Relaxed structures: C2/m SrBi2O4(100) on Pnma GdAlO3(001)

3 cells of SrBi2O4(100) on 2 of GdAlO3(001), with [011] along [010]; the film is strained by +0.5% and −1.0% in the plane and +0.4% along its normal. The learned potential PET-MAD placed the film on the substrate, for up to three pairs of terminations. DFT then relaxed up to 6 Å on each side of the interface, with the rest of the substrate held and the rest of the film rigid, and the same atoms of each slab alone.

The interface (28 Al, 24 Bi, 28 Gd, 132 O and 12 Sr atoms), relaxed in r2SCAN+rVV10:
224
Lattice="0 7.4027 0 -10.5563 0 0 0 0 50.4" pbc="T T F"
O -8.862 0.127 7.222
O -3.583 0.127 7.222
O -8.862 3.576 7.221
O -3.584 3.576 7.221
O -5.281 5.552 7.765
O -0.003 5.552 7.765
Gd -8.145 5.554 8.022
Gd -2.867 5.554 8.022
Gd -7.833 1.854 8.056
Gd -2.555 1.854 8.056
Al -10.416 3.751 8.191
Al -5.138 3.751 8.191
Al -10.416 7.353 8.192
Al -5.138 7.353 8.192
O -5.495 1.851 8.268
O -0.217 1.851 8.268
O -6.802 3.978 9.151
O -1.524 3.978 9.151
O -6.8 7.125 9.153
O -1.522 7.125 9.153
O -9.492 3.982 9.739
O -4.213 3.982 9.739
O -9.491 7.119 9.738
O -4.212 7.119 9.738
O -8.066 1.85 10.27
O -2.788 1.85 10.27
Gd -5.562 5.552 10.631
Gd -0.284 5.552 10.631
Al -7.916 0.002 10.698
Al -2.638 0.002 10.698
Al -7.917 3.698 10.699
Al -2.638 3.698 10.699
Gd -10.331 1.851 10.767
Gd -5.052 1.851 10.767
O -7.791 5.551 11.123
O -2.512 5.551 11.123
O -6.394 0.331 11.788
O -1.116 0.331 11.788
O -6.394 3.369 11.788
O -1.116 3.369 11.788
O -9.008 0.32 12.231
O -3.73 0.32 12.231
O -9.008 3.381 12.232
O -3.73 3.381 12.232
O -10.475 5.552 12.896
O -5.196 5.552 12.896
Gd -7.702 1.851 13.243
Gd -2.424 1.851 13.243
Al -5.278 0 13.293
Al 0 0 13.293
Al -5.278 3.701 13.293
Al 0 3.701 13.293
Gd -8.133 5.552 13.343
Gd -2.854 5.552 13.343
O -5.36 1.851 13.69
O -0.082 1.851 13.69
O -6.787 4.001 14.411
O -1.509 4.001 14.411
O -6.787 7.103 14.411
O -1.509 7.103 14.411
O -9.426 4.001 14.782
O -4.148 4.001 14.782
O -9.426 7.103 14.782
O -4.148 7.103 14.782
O -7.999 1.851 15.503
O -2.721 1.851 15.503
Al -7.917 0 15.9
Al -2.639 0 15.9
Gd -10.341 1.851 15.95
Gd -5.063 1.851 15.95
Al -7.917 3.701 15.9
Al -2.639 3.701 15.9
Gd -5.494 5.552 15.85
Gd -0.215 5.552 15.85
O -7.836 5.552 16.297
O -2.557 5.552 16.297
O -6.408 0.3 17.018
O -1.13 0.3 17.018
O -6.408 3.401 17.018
O -1.13 3.401 17.018
O -9.047 0.3 17.389
O -3.769 0.3 17.389
O -9.047 3.401 17.389
O -3.769 3.401 17.389
O -10.475 5.552 18.11
O -5.196 5.552 18.11
Al -5.278 0 18.507
Al 0 0 18.507
Gd -7.702 1.851 18.458
Gd -2.424 1.851 18.458
Al -5.278 3.701 18.507
Al 0 3.701 18.507
Gd -8.133 5.552 18.557
Gd -2.854 5.552 18.557
O -5.36 1.851 18.904
O -0.082 1.851 18.904
O -6.805 3.993 19.579
O -1.522 4.011 19.619
O -6.804 7.11 19.579
O -1.523 7.092 19.614
O -9.437 3.977 20.012
O -4.137 4.005 20.009
O -9.437 7.125 20.017
O -4.139 7.1 20.016
O -7.978 1.847 20.722
O -2.765 1.849 20.787
Al -7.9 0.012 21.11
Al -7.905 3.683 21.11
Al -2.654 3.731 21.141
Gd -5.487 5.546 21.07
Gd -0.21 5.55 21.058
Al -2.646 7.377 21.138
Gd -5.066 1.846 21.175
Gd -10.252 1.859 21.158
O -7.849 5.551 21.425
O -2.516 5.555 21.585
O -6.339 0.172 22.08
O -1.074 0.301 22.119
O -1.087 3.403 22.128
O -6.349 3.521 22.077
O -3.766 0.241 22.734
O -9.003 0.257 22.689
O -9.014 3.444 22.677
O -3.787 3.444 22.706
O -5.184 5.535 23.517
O -10.306 5.552 23.529
Al -0.081 0.03 23.602
Al -5.456 0.055 23.634
Gd -2.35 1.876 23.646
Al -5.463 3.614 23.626
Al -0.108 3.695 23.623
Gd -7.946 5.52 23.639
Gd -2.841 5.601 23.972
O -5.36 1.836 24.063
O -10.467 1.869 24.067
Gd -7.919 1.802 24.229
O -1.628 3.844 24.648
O -1.538 7.288 24.643
O -6.943 3.825 24.689
O -6.939 7.219 24.677
O -3.69 6.09 26.23
O -8.449 1.601 26.496
Bi -2.544 0.708 26.914
Bi -9.631 3.376 26.917
Bi -6.059 5.577 26.866
O -0.458 1.577 27.324
Bi -9.839 7.192 27.251
Bi -6.178 2.176 27.427
O -4.779 3.882 27.374
Bi -2.595 4.506 27.39
O -7.52 3.922 27.519
O -1.379 6.477 27.625
O -6.241 6.441 28.728
O -3.172 1.253 28.804
O -10.064 3.796 28.864
O -9.587 7.258 29.249
O -6.329 2.212 29.441
O -2.818 4.743 29.396
Sr -0.591 1.725 30.01
Sr -7.669 4.184 30.043
Sr -4.121 6.673 30.095
Sr -4.09 2.855 30.515
Sr -0.555 5.352 30.486
Sr -7.513 0.348 30.559
O -8.967 2.322 31.175
O -5.486 4.824 31.175
O -1.89 7.304 31.173
O -5.216 0.766 31.712
O -1.697 3.233 31.712
O -8.735 5.701 31.712
Bi -9.009 2.435 33.181
Bi -5.49 4.902 33.181
Bi -1.971 7.37 33.181
O -10.369 0.627 33.343
O -7.764 0.652 33.332
O -6.85 3.095 33.343
O -4.245 3.12 33.332
O -3.331 5.562 33.343
O -0.727 5.588 33.332
Bi -5.627 1.345 33.629
Bi -2.108 3.813 33.629
Bi -9.146 6.28 33.629
Bi -0.41 1.466 36.531
Bi -7.448 3.934 36.531
Bi -3.929 6.402 36.531
O -8.828 2.158 36.828
O -6.223 2.183 36.813
O -5.309 4.626 36.828
O -2.705 4.651 36.813
O -9.742 7.119 36.813
O -1.79 7.094 36.828
Bi -7.586 0.376 36.979
Bi -4.067 2.844 36.979
Bi -0.548 5.311 36.979
O -0.823 2.045 38.447
O -7.861 4.512 38.447
O -4.342 6.98 38.447
O -7.627 0.453 38.994
O -4.108 2.921 38.994
O -0.589 5.388 38.994
Sr -9.019 2.415 39.616
Sr -5.5 4.883 39.616
Sr -1.982 7.35 39.616
Sr -5.419 1.059 40.15
Sr -1.9 3.527 40.15
Sr -8.938 5.994 40.15
O -10.336 0.56 40.77
O -6.817 3.028 40.77
O -3.298 5.495 40.77
O -3.05 1.425 41.313
O -10.088 3.893 41.313
O -6.569 6.36 41.313
Bi -10.361 0.608 42.784
Bi -6.842 3.075 42.784
Bi -3.323 5.543 42.784
O -8.202 1.269 42.882
O -5.598 1.303 42.905
O -4.683 3.736 42.882
O -2.079 3.77 42.905
O -9.116 6.238 42.905
O -1.164 6.204 42.882
Bi -3.463 2.008 43.213
Bi -10.501 4.476 43.213
Bi -6.982 6.944 43.213

The strained slab of C2/m SrBi2O4(100) alone (24 Bi, 48 O and 12 Sr atoms), relaxed in r2SCAN+rVV10:
84
Lattice="0 7.4027 0 -10.5563 0 0 0 0 30.24" pbc="T T F"
Bi -2.54 0.762 6.975
Bi -9.577 3.229 6.975
Bi -6.058 5.697 6.975
O -8.366 1.508 7.335
O -0.416 1.479 7.311
O -7.454 3.947 7.311
O -4.847 3.976 7.335
O -3.935 6.414 7.311
O -1.328 6.443 7.335
Bi -6.205 2.173 7.446
Bi -2.687 4.641 7.446
Bi -9.724 7.108 7.446
O -2.978 1.383 8.856
O -10.015 3.85 8.856
O -6.497 6.318 8.856
O -6.239 2.235 9.451
O -2.72 4.703 9.451
O -9.758 7.17 9.451
Sr -0.603 1.741 10.043
Sr -7.64 4.209 10.043
Sr -4.121 6.676 10.043
Sr -7.559 0.383 10.597
Sr -4.04 2.85 10.597
Sr -0.521 5.318 10.597
O -8.955 2.353 11.209
O -5.436 4.82 11.209
O -1.918 7.288 11.209
O -5.194 0.752 11.751
O -1.676 3.22 11.751
O -8.713 5.687 11.751
Bi -8.987 2.421 13.22
Bi -5.468 4.889 13.22
Bi -1.95 7.357 13.22
O -10.347 0.613 13.382
O -7.743 0.639 13.371
O -6.829 3.081 13.382
O -4.224 3.107 13.371
O -3.31 5.548 13.382
O -0.705 5.574 13.371
Bi -5.606 1.332 13.667
Bi -2.087 3.799 13.667
Bi -9.124 6.267 13.667
Bi -0.389 1.453 16.57
Bi -7.426 3.921 16.57
Bi -3.908 6.388 16.57
O -8.806 2.145 16.867
O -6.202 2.17 16.852
O -5.287 4.613 16.867
O -2.683 4.637 16.852
O -9.721 7.105 16.852
O -1.769 7.08 16.867
Bi -7.565 0.363 17.018
Bi -4.046 2.83 17.018
Bi -0.527 5.298 17.018
O -0.802 2.031 18.485
O -7.84 4.499 18.485
O -4.321 6.966 18.485
O -7.605 0.44 19.033
O -4.087 2.907 19.033
O -0.568 5.375 19.033
Sr -8.998 2.402 19.655
Sr -5.479 4.87 19.655
Sr -1.96 7.337 19.655
Sr -5.398 1.046 20.189
Sr -1.879 3.513 20.189
Sr -8.916 5.981 20.189
O -10.314 0.546 20.809
O -6.796 3.014 20.809
O -3.277 5.482 20.809
O -3.029 1.412 21.351
O -10.066 3.879 21.351
O -6.547 6.347 21.351
Bi -10.339 0.594 22.823
Bi -6.821 3.062 22.823
Bi -3.302 5.529 22.823
O -8.18 1.255 22.92
O -5.576 1.289 22.944
O -4.661 3.723 22.92
O -2.058 3.757 22.944
O -9.095 6.224 22.944
O -1.143 6.19 22.92
Bi -3.442 1.995 23.251
Bi -10.479 4.462 23.251
Bi -6.96 6.93 23.251

The interface (28 Al, 24 Bi, 28 Gd, 132 O and 12 Sr atoms), relaxed in r2SCAN+rVV10:
224
Lattice="0 7.4027 0 -10.5563 0 0 0 0 50.4" pbc="T T F"
O -7.179 0.113 7.034
O -1.9 0.113 7.034
O -8.866 3.63 7.105
O -3.587 3.63 7.105
O -10.421 5.649 7.623
O -5.143 5.649 7.623
Gd -8.101 5.678 7.942
Gd -2.823 5.678 7.942
Gd -7.825 1.985 8.002
Gd -2.547 1.985 8.002
Al -10.371 3.82 8.095
Al -5.092 3.82 8.095
Al -5.619 7.352 8.064
Al -0.341 7.352 8.064
O -5.385 1.842 8.228
O -0.107 1.842 8.228
O -6.785 4.01 8.982
O -1.507 4.01 8.982
O -6.696 6.978 9.418
O -1.418 6.978 9.418
O -9.359 7.168 9.409
O -4.081 7.168 9.409
O -9.482 3.962 9.675
O -4.204 3.962 9.675
O -7.998 1.867 10.23
O -2.72 1.867 10.23
Gd -5.471 5.562 10.624
Gd -0.193 5.562 10.624
Gd -10.332 1.841 10.673
Gd -5.053 1.841 10.673
Al -7.912 3.71 10.665
Al -2.634 3.71 10.665
Al -7.915 7.399 10.673
Al -2.637 7.399 10.673
O -7.837 5.529 11.116
O -2.559 5.529 11.116
O -6.362 3.397 11.712
O -1.084 3.397 11.712
O -6.43 0.362 11.824
O -1.152 0.362 11.824
O -9.069 0.312 12.117
O -3.791 0.312 12.117
O -9.002 3.372 12.193
O -3.724 3.372 12.193
O -10.475 5.552 12.861
O -5.196 5.552 12.861
Gd -7.702 1.851 13.208
Gd -2.424 1.851 13.208
Al -5.278 0 13.258
Al 0 0 13.258
Al -5.278 3.701 13.258
Al 0 3.701 13.258
Gd -8.133 5.552 13.308
Gd -2.854 5.552 13.308
O -5.36 1.851 13.655
O -0.082 1.851 13.655
O -6.787 4.001 14.376
O -1.509 4.001 14.376
O -6.787 7.103 14.376
O -1.509 7.103 14.376
O -9.426 4.001 14.747
O -4.148 4.001 14.747
O -9.426 7.103 14.747
O -4.148 7.103 14.747
O -7.999 1.851 15.468
O -2.721 1.851 15.468
Gd -5.494 5.552 15.816
Gd -0.215 5.552 15.816
Al -7.917 0 15.865
Al -2.639 0 15.865
Gd -10.341 1.851 15.915
Gd -5.063 1.851 15.915
Al -7.917 3.701 15.865
Al -2.639 3.701 15.865
O -7.836 5.552 16.262
O -2.557 5.552 16.262
O -6.408 0.3 16.983
O -1.13 0.3 16.983
O -6.408 3.401 16.983
O -1.13 3.401 16.983
O -9.047 0.3 17.355
O -3.769 0.3 17.355
O -9.047 3.401 17.355
O -3.769 3.401 17.355
O -10.475 5.552 18.076
O -5.196 5.552 18.076
Gd -7.702 1.851 18.423
Gd -2.424 1.851 18.423
Al -5.278 0 18.472
Al 0 0 18.472
Al -5.278 3.701 18.472
Al 0 3.701 18.472
Gd -8.133 5.552 18.522
Gd -2.854 5.552 18.522
O -5.36 1.851 18.869
O -0.082 1.851 18.869
O -6.83 3.964 19.544
O -1.561 3.967 19.55
O -6.683 7.154 19.713
O -9.326 7.041 19.808
O -4.047 7.056 19.829
O -1.385 7.164 19.777
O -9.477 3.989 19.991
O -4.201 3.976 20.043
O -8.056 1.854 20.727
O -2.739 1.858 20.748
Al -2.692 0.005 21.145
Gd -10.523 1.847 21.105
Gd -5.173 1.834 21.11
Al -7.948 3.699 21.056
Al -2.653 3.702 21.106
Gd -5.434 5.608 21.111
Gd -0.133 5.585 21.124
Al -7.988 7.399 21.064
O -7.847 5.543 21.411
O -2.565 5.546 21.463
O -6.417 3.438 22.097
O -1.108 3.511 22.093
O -9.423 0.192 22.197
O -4.136 0.158 22.232
O -6.722 0.24 22.518
O -1.474 0.239 22.719
O -9.097 3.539 22.662
O -3.813 3.525 22.844
O -5.476 5.555 23.534
Al -0.207 3.62 23.644
O -0.03 5.561 23.565
Al -5.13 0.001 23.681
Al -10.359 0.064 23.706
Gd -7.941 1.825 23.737
Al -5.543 3.629 23.665
Gd -7.966 5.503 23.672
Gd -2.616 5.538 23.727
O -5.328 1.798 24.087
O -10.448 1.865 24.1
Gd -2.821 1.867 24.245
O -7.064 3.727 24.672
O -1.647 3.793 24.709
O -8.79 7.283 24.685
O -3.677 7.176 24.775
O -3.224 2.255 26.531
Bi -4.521 4.08 26.917
Bi -7.989 1.611 27.102
Bi -0.924 6.569 27.057
Bi -1.088 3.067 27.368
O -10.298 4.832 27.355
O -2.408 4.773 27.381
O -6.752 7.303 27.4
Bi -4.599 0.513 27.483
O -5.784 2.339 27.451
Bi -8.133 5.53 27.52
O -9.405 7.299 27.567
O -4.901 4.693 28.83
O -1.431 7.141 28.919
O -8.392 2.251 28.975
O -1.226 3.059 29.41
O -4.58 0.688 29.513
O -8.146 5.539 29.528
Sr -9.552 0.114 30.148
Sr -6.032 2.606 30.105
Sr -2.544 5.052 30.063
Sr -9.519 3.701 30.639
Sr -5.938 6.185 30.641
Sr -2.436 1.237 30.676
O -7.346 0.728 31.269
O -3.846 3.23 31.268
O -0.339 5.673 31.264
O -0.086 1.617 31.807
O -7.124 4.084 31.807
O -3.605 6.552 31.807
Bi -7.398 0.818 33.276
Bi -3.879 3.286 33.276
Bi -0.361 5.753 33.276
O -5.24 1.478 33.438
O -2.635 1.503 33.428
O -1.721 3.945 33.438
O -9.672 3.971 33.428
O -8.758 6.413 33.438
O -6.154 6.438 33.428
Bi -0.498 2.196 33.724
Bi -7.535 4.664 33.724
Bi -4.016 7.131 33.724
Bi -5.837 2.317 36.627
Bi -2.319 4.785 36.627
Bi -9.356 7.253 36.627
O -7.217 0.542 36.924
O -4.613 0.567 36.909
O -3.698 3.009 36.924
O -1.094 3.034 36.909
O -8.132 5.502 36.909
O -0.179 5.477 36.924
Bi -2.457 1.227 37.075
Bi -9.494 3.695 37.075
Bi -5.975 6.162 37.075
O -9.769 0.428 38.542
O -6.25 2.896 38.542
O -2.732 5.363 38.542
O -2.497 1.304 39.089
O -9.535 3.772 39.089
O -6.016 6.239 39.089
Sr -7.409 0.799 39.711
Sr -3.89 3.266 39.711
Sr -0.371 5.734 39.711
Sr -0.29 1.91 40.246
Sr -7.327 4.378 40.246
Sr -3.809 6.845 40.246
O -5.206 1.411 40.866
O -1.688 3.878 40.866
O -8.725 6.346 40.866
O -8.477 2.276 41.408
O -4.958 4.744 41.408
O -1.439 7.211 41.408
Bi -5.232 1.459 42.879
Bi -1.713 3.926 42.879
Bi -8.75 6.394 42.879
O -3.072 2.12 42.977
O -0.468 2.154 43
O -10.11 4.587 42.977
O -7.506 4.621 43
O -6.591 7.055 42.977
O -3.987 7.089 43
Bi -1.852 0.392 43.308
Bi -8.89 2.859 43.308
Bi -5.371 5.327 43.308
